Relaxed structures from a DFT study of these cases:
- bulk wurtzite GaN; stress-free
- bulk CsCl-type NiAl; stress-free
- a shorted capacitor of wurtzite GaN (0001) between NiAl(110) electrodes; 8 cation planes thick, CsCl-type NiAl strained to fit the film, abrupt single-domain model

They can include metastable forms, forms that only their symmetry keeps from distorting, and reference structures, such as a clean host or a free molecule. Many lattices were held, and may come from another functional. Learned potentials proposed many of the starting structures, and made any amorphous part.

A periodic stack of film and electrode (20 Al, 40 Ga, 40 N and 20 Ni atoms), relaxed in r2SCAN+rVV10 with its third lattice vector free:
120
Lattice="0 5.5101 0 -7.9532 2.7551 0 1.4559 -1.7033 31.3844" pbc="T T T"
Ga -6.328 5.513 0.084
Ga -3.218 5.513 0.079
N -0.025 0.002 1.917
N -4.778 2.755 1.907
N -1.577 2.755 1.912
N -6.364 5.52 2.002
N -3.189 5.519 1.997
Ga -1.589 0.93 2.6
Ga -6.37 3.662 2.579
Ga -3.183 3.66 2.575
Ga -0.014 3.686 2.598
Ga -4.777 6.45 2.616
N -1.596 0.928 4.538
N -6.372 3.671 4.526
N -3.19 3.671 4.524
N -0.014 3.682 4.537
N -4.78 6.438 4.55
Ga -0.009 0.006 5.187
Ga -4.781 2.763 5.189
Ga -1.603 2.763 5.189
Ga -6.375 5.513 5.175
Ga -3.188 5.511 5.177
N -0.01 0.003 7.126
N -4.783 2.76 7.128
N -1.602 2.758 7.128
N -6.375 5.512 7.119
N -3.19 5.512 7.12
Ga -1.601 0.92 7.774
Ga -6.375 3.678 7.773
Ga -3.192 3.678 7.775
Ga -0.009 3.676 7.772
Ga -4.784 6.429 7.768
N -1.603 0.919 9.714
N -6.376 3.676 9.712
N -3.193 3.677 9.714
N -0.011 3.676 9.711
N -4.785 6.429 9.71
Ga -0.011 0.002 10.361
Ga -4.785 2.757 10.355
Ga -1.601 2.757 10.355
Ga -6.376 5.512 10.361
Ga -3.194 5.513 10.364
N -0.015 0.003 12.302
N -4.788 2.759 12.296
N -1.604 2.759 12.295
N -6.379 5.513 12.3
N -3.197 5.513 12.305
Ga -1.605 0.926 12.946
Ga -6.377 3.677 12.949
Ga -3.195 3.671 12.945
Ga -0.016 3.676 12.949
Ga -4.792 6.435 12.946
N -1.606 0.927 14.885
N -6.383 3.676 14.892
N -3.2 3.665 14.886
N -0.017 3.672 14.892
N -4.793 6.436 14.885
Ga -0.022 -0.001 15.535
Ga -4.796 2.76 15.548
Ga -6.376 5.512 15.542
Ga -3.199 5.507 15.506
Ga -1.607 2.761 15.552
N -3.197 5.487 17.429
N -0.044 -0.003 17.475
N -4.809 2.766 17.499
N -1.601 2.767 17.506
N -6.356 5.515 17.486
Ga -1.649 0.917 18.129
Ga -4.739 6.429 18.144
Ga -6.429 3.68 18.189
Ga -3.211 3.679 18.224
Ga 0.018 3.679 18.21
Ni -3.329 0.96 20.401
Ni 0.685 0.961 20.546
Al -5.31 2.335 20.549
Al -1.337 2.34 20.542
Ni -3.317 3.713 20.639
Ni 0.622 3.715 20.6
Al -5.309 5.085 20.574
Al -1.338 5.083 20.582
Al 0.65 -0.412 22.592
Ni -1.317 0.961 22.638
Al -3.325 2.299 22.565
Al 0.653 2.326 22.591
Ni -5.278 3.706 22.65
Al -3.327 5.119 22.581
Ni -5.349 6.469 22.642
Ni -1.358 3.705 22.653
Ni -3.338 0.97 24.635
Ni 0.659 0.958 24.634
Ni -3.323 3.693 24.608
Ni 0.633 3.712 24.624
Al -1.343 -0.419 24.7
Al -5.317 2.332 24.722
Al -1.344 2.329 24.724
Al -5.318 5.088 24.704
Al 0.653 -0.414 26.649
Al -3.333 5.066 26.596
Al 0.635 2.347 26.655
Al -3.333 2.361 26.734
Ni -5.312 0.94 26.83
Ni -1.348 0.942 26.828
Ni -1.353 3.719 26.849
Ni -5.317 3.721 26.854
Ni -3.332 0.836 28.526
Ni 0.656 0.984 28.568
Ni 0.631 3.753 28.575
Ni -3.332 3.915 28.719
Al -1.238 -0.43 28.906
Al -5.217 2.294 28.887
Al -1.438 2.293 28.884
Al -5.438 5.081 28.913
N -0.236 -0.778 30.65
N -6.399 4.733 30.667
N -3.319 4.693 30.712
N -4.958 2.009 30.779
N -1.684 2.006 30.779
Ga -3.321 1.057 31.315
Ga -0.079 1.068 31.335
Ga 1.397 3.824 31.343
